Relaxed structures: PtSi on Si(001), with segregated Li

The contact is strained to fit the semiconductor's face, in one or more orientations, and the learned potential PET-MAD chose the terminations. DFT then relaxed each cell, with the semiconductor's middle held.

A periodic cell with two interfaces (Li2Pt32Si104), relaxed in r2SCAN:
138
Lattice="7.6929 0 0 0 7.6929 0 1.9507 -2.536 41.6294" pbc="T T T"
Si 3.846 1.923 0.68
Si 7.693 1.923 0.68
Si 3.846 5.77 0.68
Si 7.693 5.77 0.68
Si 1.923 1.923 2.04
Si 5.77 1.923 2.04
Si 1.923 5.77 2.04
Si 5.77 5.77 2.04
Si 1.923 0 3.4
Si 5.77 0 3.4
Si 1.923 3.846 3.4
Si 5.77 3.846 3.4
Si 3.846 0 4.76
Si 7.693 0 4.76
Si 3.846 3.846 4.76
Si 7.693 3.846 4.76
Si 3.89 1.919 6.103
Si 7.659 1.919 6.102
Si 3.854 5.764 6.149
Si 7.695 5.764 6.149
Si 1.929 1.894 7.358
Si 5.777 1.884 7.532
Si 5.777 5.748 7.542
Si 1.929 5.774 7.522
Si 1.935 0.081 8.807
Si 1.929 3.738 8.758
Si 5.782 -0.029 8.934
Si 5.776 3.803 8.913
Si 3.807 0.027 10.238
Si 7.764 0.027 10.24
Si 3.768 3.701 10.214
Si 7.786 3.699 10.217
Si 0.697 5.721 11.33
Si 3.175 5.722 11.33
Si 3.798 1.866 11.788
Si 7.705 1.864 11.794
Li 5.797 4.535 11.802
Pt 5.751 1.904 13.345
Pt 1.911 1.875 13.373
Si 5.844 -0.451 13.615
Pt 3.93 5.778 13.594
Pt 7.739 5.758 13.621
Si 1.97 -0.48 13.659
Si 1.99 4.231 13.991
Si 5.722 4.178 14.29
Si 3.884 2.186 15.004
Si 7.742 2.209 15.004
Si 4.053 -0.85 15.743
Si 7.843 -0.868 15.766
Pt 2.185 0.616 15.969
Pt 6.036 0.658 15.971
Pt 3.645 4.421 15.959
Pt 7.434 4.415 15.998
Pt 4.075 2.196 17.543
Pt 7.93 2.19 17.546
Pt 1.67 6.027 17.57
Pt 5.516 6.043 17.584
Si 2.055 3.682 17.652
Si 5.895 3.683 17.703
Si 1.841 0.599 18.412
Si 5.691 0.612 18.412
Si 3.735 6.257 19.128
Si 7.581 6.257 19.122
Si 3.992 3.171 19.815
Si 7.848 3.172 19.81
Pt 3.59 0.823 20.009
Pt 7.441 0.825 20.008
Pt 2.147 4.638 20.031
Pt 5.997 4.633 20.046
Pt 1.677 2.346 21.606
Pt 5.512 2.337 21.612
Pt 4.07 6.22 21.584
Pt 7.923 6.228 21.575
Si 2.08 -0.002 21.812
Si 5.915 -0.008 21.805
Si 1.82 4.607 22.489
Si 5.656 4.598 22.497
Si 3.769 2.571 23.209
Si 7.621 2.559 23.204
Si 7.825 -0.514 23.917
Si 3.986 -0.513 23.964
Pt 7.444 4.819 24.034
Pt 2.17 0.981 24.077
Pt 6.008 0.974 24.079
Pt 3.597 4.835 24.051
Pt 1.67 -1.249 25.619
Pt 7.971 2.513 25.648
Pt 5.574 -1.25 25.659
Pt 4.121 2.553 25.651
Si 2.085 4.038 25.859
Si 5.988 4.021 25.878
Si 1.986 0.958 26.619
Si 5.823 0.984 26.618
Si 7.662 -1.001 27.333
Si 3.93 -1.052 27.634
Si 7.786 3.63 28.005
Si 3.912 3.657 27.956
Pt 1.989 5.114 28.002
Pt 5.87 5.094 28.026
Pt 3.853 1.305 28.249
Pt 7.692 1.276 28.276
Li 7.743 -1.337 29.824
Si 1.956 1.338 29.829
Si 5.741 1.336 29.835
Si 2.643 5.18 30.293
Si 5.12 5.18 30.291
Si 2.039 -0.491 31.408
Si 5.716 -0.493 31.411
Si 2.017 3.182 31.383
Si 5.75 3.183 31.384
Si 7.723 -0.585 32.714
Si 7.728 3.248 32.689
Si 3.881 3.137 32.819
Si 3.877 -0.52 32.868
Si 7.725 1.339 34.095
Si 3.877 5.141 34.105
Si 7.724 5.166 34.085
Si 3.877 1.327 34.269
Si 1.915 1.312 35.526
Si 5.839 1.311 35.526
Si 1.95 5.159 35.479
Si 5.802 5.159 35.479
Si 1.951 -0.613 36.87
Si 5.797 -0.613 36.87
Si 1.951 3.234 36.87
Si 5.797 3.234 36.87
Si 3.874 -0.613 38.23
Si 7.72 -0.613 38.23
Si 3.874 3.234 38.23
Si 7.72 3.234 38.23
Si 3.874 1.31 39.59
Si 7.72 1.31 39.59
Si 3.874 5.157 39.59
Si 7.72 5.157 39.59
Si 1.951 1.31 40.949
Si 5.797 1.31 40.949
Si 1.951 5.157 40.949
Si 5.797 5.157 40.949

A periodic cell with two interfaces (Li2Pt22Si98), relaxed in r2SCAN:
122
Lattice="3.8464 3.8464 0 -7.6929 7.6929 0 0.7167 -1.8363 37.5304" pbc="T T T"
Si 0 1.923 0.68
Si -3.846 5.77 0.68
Si 0 5.77 0.68
Si -3.846 9.616 0.68
Si -1.923 1.923 2.04
Si 1.923 1.923 2.04
Si -5.77 5.77 2.04
Si -1.923 5.77 2.04
Si -1.923 3.846 3.4
Si 1.923 3.846 3.4
Si -5.77 7.693 3.4
Si -1.923 7.693 3.4
Si 0 0 4.76
Si -3.846 3.846 4.76
Si 0 3.846 4.76
Si -3.846 7.693 4.76
Si 0.029 1.925 6.09
Si -0.066 5.788 6.12
Si -3.804 9.6 6.128
Si -3.846 5.758 6.151
Si 1.959 1.834 7.45
Si -1.938 2.032 7.354
Si -5.746 5.695 7.551
Si -1.961 5.795 7.579
Si 1.918 3.904 8.524
Si -1.972 3.831 8.893
Si -5.689 7.608 8.902
Si -1.959 7.678 9.058
Si -0.091 0.092 9.904
Si 0.123 3.909 9.958
Si -3.849 3.713 10.407
Si -3.883 7.771 10.499
Si 0.229 1.974 11.156
Si -4.307 9.887 11.377
Si 0.087 5.495 11.631
Si -3.502 5.037 12.34
Si -1.552 2.142 12.548
Si -6.478 6.981 12.725
Pt -4.068 7.239 12.964
Pt 1.659 1.724 13.114
Pt -1.376 4.511 13.387
Pt -1.753 8.872 13.946
Pt 3.118 4.12 13.99
Li 0.339 6.619 13.97
Si 0.755 3.817 14.38
Si -2.069 6.557 14.469
Si -4.171 9.144 14.566
Si 0.721 1.325 15.494
Si -4.498 6.399 15.478
Si -1.944 3.868 15.601
Pt 1.794 5.284 16.241
Pt -0.572 7.639 16.273
Pt -3.187 10.383 16.334
Pt 0.067 3.2 16.903
Pt -2.619 5.852 16.913
Pt -5.014 8.328 16.893
Si 2.512 3.284 17.571
Si -0.083 5.735 17.592
Si -2.558 8.336 17.573
Si -1.188 2.064 18.523
Si -3.791 4.542 18.58
Si -6.343 7.195 18.661
Pt 1.415 1.957 19.278
Pt -1.274 4.563 19.269
Pt -3.817 7.075 19.283
Pt -0.687 0.227 19.881
Pt -3.089 2.539 19.874
Pt -1.932 9.009 19.903
Si 0.797 4.029 20.666
Si -1.872 6.463 20.698
Si -4.461 8.998 20.7
Si -1.977 3.818 21.637
Si -4.509 6.2 21.596
Si 0.721 1.273 21.762
Pt -4.287 3.769 22.201
Pt -7.252 6.606 22.165
Pt 0.042 3.379 22.802
Pt -4.852 8.052 23.046
Pt -2.649 6.113 23.202
Si -2.417 8.517 23.427
Si 2.39 3.599 23.52
Si -0.368 5.582 23.723
Li -2.43 3.834 24.246
Si -0.907 1.834 24.496
Si -5.353 6.348 24.78
Si 2.58 1.829 24.963
Si -3.244 5.952 25.675
Si 0.847 5.785 25.776
Si 0.658 1.866 26.187
Si -3.245 9.817 26.247
Si -3.114 3.965 27.094
Si 0.732 3.934 27.289
Si -3.062 7.734 27.272
Si 0.66 0.094 27.647
Si -1.238 3.966 28.583
Si -1.137 7.763 28.601
Si -4.97 7.751 28.731
Si 2.535 3.945 28.824
Si -5.017 5.813 30.037
Si -1.19 5.859 29.997
Si 2.637 1.982 30.1
Si -1.244 2.076 30.052
Si 0.692 2.004 31.415
Si -3.104 5.852 31.397
Si 0.698 5.867 31.412
Si -3.107 9.702 31.41
Si 0.717 0.087 32.771
Si -3.13 3.933 32.771
Si 0.717 3.933 32.771
Si -3.13 7.78 32.771
Si -1.207 3.933 34.131
Si 2.64 3.933 34.131
Si -5.053 7.78 34.131
Si -1.207 7.78 34.131
Si -1.207 2.01 35.491
Si 2.64 2.01 35.491
Si -5.053 5.857 35.491
Si -1.207 5.857 35.491
Si 0.717 2.01 36.85
Si -3.13 5.857 36.85
Si 0.717 5.857 36.85
Si -3.13 9.703 36.85

A periodic cell with two interfaces (Li2Pt40Si138), relaxed in r2SCAN:
180
Lattice="7.6929 0 0 0 11.5393 0 -1.3582 -2.8213 36.7417" pbc="T T T"
Si 0 1.923 0.68
Si 3.846 1.923 0.68
Si 0 5.77 0.68
Si 3.846 5.77 0.68
Si 0 9.616 0.68
Si 3.846 9.616 0.68
Si 1.923 1.923 2.04
Si 5.77 1.923 2.04
Si 1.923 5.77 2.04
Si 5.77 5.77 2.04
Si 1.923 9.616 2.04
Si 5.77 9.616 2.04
Si 1.923 0 3.4
Si 5.77 0 3.4
Si 1.923 3.846 3.4
Si 5.77 3.846 3.4
Si 1.923 7.693 3.4
Si 5.77 7.693 3.4
Si 0 0 4.76
Si 3.846 0 4.76
Si 0 3.846 4.76
Si 3.846 3.846 4.76
Si 0 7.693 4.76
Si 3.846 7.693 4.76
Si 0.068 1.907 6.032
Si 3.925 1.907 6.031
Si 0.002 5.793 6.138
Si 3.86 5.793 6.138
Si 0.033 9.628 6.191
Si 3.894 9.626 6.193
Si 2.01 1.864 7.314
Si 5.854 1.883 7.331
Si 1.932 5.876 7.505
Si 5.778 5.859 7.518
Si 5.824 9.648 7.619
Si 1.974 9.672 7.596
Si 1.972 3.793 8.596
Si 5.826 3.804 8.628
Si 2.03 0.135 8.914
Si 5.88 0.134 8.907
Si 5.783 7.716 9.022
Si 1.916 7.765 9.016
Si 0.054 3.221 9.819
Si 3.897 3.213 9.815
Si 0.125 0.805 10.157
Si 3.972 0.799 10.158
Si -0.02 7.81 10.505
Si 3.874 7.891 10.482
Li 2.291 5.695 10.691
Si 0.523 9.972 11.581
Si 4.367 9.99 11.595
Si 4.303 4.202 11.842
Si 0.389 4.179 11.873
Pt 0.431 6.524 12.549
Pt 4.244 6.534 12.521
Pt 2.4 8.775 12.511
Pt 6.245 8.767 12.5
Pt 0.366 0.678 12.57
Pt 4.214 0.682 12.574
Pt 2.298 2.999 12.669
Pt 6.131 2.974 12.681
Si 2.344 -0.512 13.416
Si 6.194 -0.516 13.416
Si 6.217 5.296 13.402
Si 2.394 5.285 13.467
Si 0.626 2.398 14.318
Si 4.474 2.39 14.338
Si 0.711 8.22 14.321
Si 4.554 8.22 14.31
Pt 4.699 5.959 15.335
Pt 2.73 9.483 15.306
Pt 6.576 9.48 15.301
Pt 0.841 0.17 15.386
Pt 4.688 0.165 15.39
Pt 2.759 3.712 15.397
Pt 6.601 3.721 15.388
Pt 0.853 5.958 15.358
Si 2.675 1.429 16.28
Si 6.526 1.435 16.27
Si 2.692 7.202 16.253
Si 6.537 7.196 16.251
Si 0.558 4.279 17.124
Si 4.41 4.277 17.114
Si 0.545 10.068 17.128
Si 4.39 10.067 17.135
Pt 2.392 8.822 18.016
Pt 6.241 8.818 18.009
Pt 2.341 3.028 18.117
Pt 6.192 3.026 18.11
Pt 0.483 6.564 18.099
Pt 4.32 6.555 18.073
Pt 0.443 0.803 18.151
Pt 4.289 0.803 18.151
Si 2.449 -0.417 19.092
Si 6.304 -0.421 19.095
Si 2.517 5.286 19.083
Si 6.377 5.283 19.072
Si 0.77 8.177 19.912
Si 4.62 8.158 19.887
Si 0.796 2.395 19.991
Si 4.646 2.408 19.98
Pt 2.761 9.396 20.687
Pt 6.569 9.385 20.69
Pt 4.671 5.833 20.773
Pt 0.822 5.856 20.824
Pt 0.778 0.111 20.912
Pt 4.627 0.127 20.898
Pt 2.801 3.618 20.885
Pt 6.651 3.632 20.885
Si 2.69 7.113 21.74
Si 6.49 7.106 21.768
Si 2.616 1.389 21.943
Si 6.471 1.395 21.934
Si 0.587 4.337 22.838
Si 4.432 4.296 22.806
Si 4.423 -1.375 22.884
Si 0.574 -1.382 22.964
Pt 2.511 8.82 23.342
Pt 6.318 8.824 23.349
Pt 4.411 6.554 23.515
Pt 0.568 0.882 23.643
Pt 4.409 0.864 23.649
Pt 0.544 6.581 23.605
Pt 2.494 3.24 23.774
Pt 6.347 3.236 23.77
Si 6.32 5.54 24.615
Si 2.512 5.551 24.597
Si 2.485 0.853 25.108
Si 6.348 0.856 25.105
Li 4.411 8.552 25.349
Si 1.747 8.699 25.549
Si -0.631 8.707 25.563
Si 2.501 2.916 26.258
Si 6.352 2.918 26.26
Si 2.448 6.724 26.638
Si 6.381 6.727 26.649
Si 2.451 -0.891 26.673
Si 6.398 -0.875 26.683
Si 0.58 3.019 27.674
Si 4.424 3.018 27.659
Si 4.421 -0.887 27.947
Si 4.413 6.794 27.94
Si 0.571 6.706 28.03
Si 0.579 -0.797 28.059
Si 4.418 1.123 29.175
Si 4.416 4.826 29.213
Si 0.575 1.178 29.254
Si 0.572 4.776 29.285
Si 0.571 8.719 29.287
Si 4.417 8.724 29.293
Si 2.511 1.065 30.594
Si 6.326 1.064 30.592
Si 2.508 4.845 30.614
Si 6.325 4.845 30.612
Si 2.49 8.717 30.639
Si 6.343 8.716 30.638
Si 2.488 -0.898 31.982
Si 6.335 -0.898 31.982
Si 2.488 2.948 31.982
Si 6.335 2.948 31.982
Si 2.488 6.795 31.982
Si 6.335 6.795 31.982
Si 0.565 -0.898 33.342
Si 4.412 -0.898 33.342
Si 0.565 2.948 33.342
Si 4.412 2.948 33.342
Si 0.565 6.795 33.342
Si 4.412 6.795 33.342
Si 0.565 1.025 34.702
Si 4.412 1.025 34.702
Si 0.565 4.872 34.702
Si 4.412 4.872 34.702
Si 0.565 8.718 34.702
Si 4.412 8.718 34.702
Si 2.488 1.025 36.062
Si 6.335 1.025 36.062
Si 2.488 4.872 36.062
Si 6.335 4.872 36.062
Si 2.488 8.718 36.062
Si 6.335 8.718 36.062
